Relaxed structures from a DFT study of Os on Ir's site in Ir (Fm-3m)

They can include metastable forms and reference structures, such as a clean host or a free molecule. Learned potentials proposed many of the starting structures, and made any amorphous part.

A periodic cell (Ir215Os), relaxed in r2SCAN:
216
Lattice="0 11.5368 11.5368 11.5368 0 11.5368 11.5368 11.5368 0" pbc="T T T"
Os 0 0 0
Ir 1.913 1.913 0
Ir 3.852 3.852 0
Ir 5.768 5.768 0
Ir 7.685 7.685 0
Ir 9.624 9.624 0
Ir 1.913 0 1.913
Ir 0 1.913 1.913
Ir 3.843 1.922 1.922
Ir 1.922 3.843 1.922
Ir 5.768 3.845 1.923
Ir 3.845 5.768 1.923
Ir 7.692 5.769 1.923
Ir 5.769 7.692 1.923
Ir 9.615 7.693 1.922
Ir 7.693 9.615 1.922
Ir 11.537 9.624 1.913
Ir 9.624 11.537 1.913
Ir 1.922 1.922 3.843
Ir 5.768 1.923 3.845
Ir 3.845 3.845 3.845
Ir 7.691 3.846 3.846
Ir 1.923 5.768 3.845
Ir 5.768 5.768 3.846
Ir 9.614 5.769 3.845
Ir 3.846 7.691 3.846
Ir 7.692 7.692 3.845
Ir 5.769 9.614 3.845
Ir 9.615 9.615 3.843
Ir 13.459 9.615 3.843
Ir 11.537 11.537 3.848
Ir 9.615 13.459 3.843
Ir 3.852 0 3.852
Ir 0 3.852 3.852
Ir 11.537 7.685 3.852
Ir 7.685 11.537 3.852
Ir 5.768 0 5.768
Ir 3.845 1.923 5.768
Ir 7.692 1.923 5.769
Ir 1.923 3.845 5.768
Ir 5.768 3.846 5.768
Ir 9.614 3.845 5.769
Ir 0 5.768 5.768
Ir 3.846 5.768 5.768
Ir 7.691 5.768 5.768
Ir 11.537 5.768 5.768
Ir 1.923 7.692 5.769
Ir 5.768 7.691 5.768
Ir 9.614 7.692 5.768
Ir 13.46 7.692 5.768
Ir 3.845 9.614 5.769
Ir 7.692 9.614 5.768
Ir 11.537 9.614 5.767
Ir 15.382 9.614 5.768
Ir 5.768 11.537 5.768
Ir 9.614 11.537 5.767
Ir 13.459 11.537 5.767
Ir 7.692 13.46 5.768
Ir 11.537 13.459 5.767
Ir 9.614 15.382 5.768
Ir 7.685 0 7.685
Ir 5.769 1.923 7.692
Ir 9.615 1.922 7.693
Ir 3.846 3.846 7.691
Ir 7.692 3.845 7.692
Ir 11.537 3.852 7.685
Ir 1.923 5.769 7.692
Ir 5.768 5.768 7.691
Ir 9.614 5.768 7.692
Ir 13.46 5.768 7.692
Ir 0 7.685 7.685
Ir 3.845 7.692 7.692
Ir 7.691 7.691 7.691
Ir 11.537 7.691 7.691
Ir 15.383 7.691 7.691
Ir 1.922 9.615 7.693
Ir 5.768 9.614 7.692
Ir 9.614 9.614 7.691
Ir 13.46 9.614 7.691
Ir 17.306 9.614 7.692
Ir 3.852 11.537 7.685
Ir 7.691 11.537 7.691
Ir 11.537 11.537 7.691
Ir 15.383 11.537 7.691
Ir 5.768 13.46 7.692
Ir 9.614 13.46 7.691
Ir 13.46 13.46 7.691
Ir 7.691 15.383 7.691
Ir 11.537 15.383 7.691
Ir 9.614 17.306 7.692
Ir 9.624 0 9.624
Ir 7.693 1.922 9.615
Ir 11.537 1.913 9.624
Ir 5.769 3.845 9.614
Ir 9.615 3.843 9.615
Ir 13.459 3.843 9.615
Ir 3.845 5.769 9.614
Ir 7.692 5.768 9.614
Ir 11.537 5.767 9.614
Ir 15.382 5.768 9.614
Ir 1.922 7.693 9.615
Ir 5.768 7.692 9.614
Ir 9.614 7.691 9.614
Ir 13.46 7.691 9.614
Ir 17.306 7.692 9.614
Ir 0 9.624 9.624
Ir 3.843 9.615 9.615
Ir 7.691 9.614 9.614
Ir 11.537 9.614 9.614
Ir 15.382 9.614 9.614
Ir 19.23 9.615 9.615
Ir 1.913 11.537 9.624
Ir 5.767 11.537 9.614
Ir 9.614 11.537 9.614
Ir 13.46 11.537 9.614
Ir 17.306 11.537 9.614
Ir 3.843 13.459 9.615
Ir 7.691 13.46 9.614
Ir 11.537 13.46 9.614
Ir 15.382 13.46 9.614
Ir 5.768 15.382 9.614
Ir 9.614 15.382 9.614
Ir 13.46 15.382 9.614
Ir 7.692 17.306 9.614
Ir 11.537 17.306 9.614
Ir 9.615 19.23 9.615
Ir 9.624 1.913 11.537
Ir 11.537 3.848 11.537
Ir 7.685 3.852 11.537
Ir 5.768 5.768 11.537
Ir 9.614 5.767 11.537
Ir 13.459 5.767 11.537
Ir 3.852 7.685 11.537
Ir 7.691 7.691 11.537
Ir 11.537 7.691 11.537
Ir 15.383 7.691 11.537
Ir 1.913 9.624 11.537
Ir 5.767 9.614 11.537
Ir 9.614 9.614 11.537
Ir 13.46 9.614 11.537
Ir 17.306 9.614 11.537
Ir 3.848 11.537 11.537
Ir 7.691 11.537 11.537
Ir 11.537 11.537 11.537
Ir 15.382 11.537 11.537
Ir 19.225 11.537 11.537
Ir 5.767 13.459 11.537
Ir 9.614 13.46 11.537
Ir 13.46 13.46 11.537
Ir 17.306 13.459 11.537
Ir 7.691 15.383 11.537
Ir 11.537 15.382 11.537
Ir 15.383 15.383 11.537
Ir 9.614 17.306 11.537
Ir 13.459 17.306 11.537
Ir 11.537 19.225 11.537
Ir 9.615 3.843 13.459
Ir 7.692 5.768 13.46
Ir 11.537 5.767 13.459
Ir 5.768 7.692 13.46
Ir 9.614 7.691 13.46
Ir 13.46 7.691 13.46
Ir 3.843 9.615 13.459
Ir 7.691 9.614 13.46
Ir 11.537 9.614 13.46
Ir 15.382 9.614 13.46
Ir 5.767 11.537 13.459
Ir 9.614 11.537 13.46
Ir 13.46 11.537 13.46
Ir 17.306 11.537 13.459
Ir 7.691 13.46 13.46
Ir 11.537 13.46 13.46
Ir 15.382 13.46 13.46
Ir 19.23 13.459 13.459
Ir 9.614 15.382 13.46
Ir 13.46 15.382 13.46
Ir 17.306 15.382 13.46
Ir 11.537 17.306 13.459
Ir 15.382 17.306 13.46
Ir 13.459 19.23 13.459
Ir 9.614 5.768 15.382
Ir 7.691 7.691 15.383
Ir 11.537 7.691 15.383
Ir 5.768 9.614 15.382
Ir 9.614 9.614 15.382
Ir 13.46 9.614 15.382
Ir 7.691 11.537 15.383
Ir 11.537 11.537 15.382
Ir 15.383 11.537 15.383
Ir 9.614 13.46 15.382
Ir 13.46 13.46 15.382
Ir 17.306 13.46 15.382
Ir 11.537 15.383 15.383
Ir 15.383 15.383 15.383
Ir 19.229 15.382 15.382
Ir 13.46 17.306 15.382
Ir 17.305 17.305 15.383
Ir 15.382 19.229 15.382
Ir 9.614 7.692 17.306
Ir 7.692 9.614 17.306
Ir 11.537 9.614 17.306
Ir 9.614 11.537 17.306
Ir 13.459 11.537 17.306
Ir 11.537 13.459 17.306
Ir 15.382 13.46 17.306
Ir 13.46 15.382 17.306
Ir 17.305 15.383 17.305
Ir 15.383 17.305 17.305
Ir 19.228 17.305 17.305
Ir 17.305 19.228 17.305
Ir 9.615 9.615 19.23
Ir 11.537 11.537 19.225
Ir 13.459 13.459 19.23
Ir 15.382 15.382 19.229
Ir 17.305 17.305 19.228
Ir 19.229 19.229 19.229
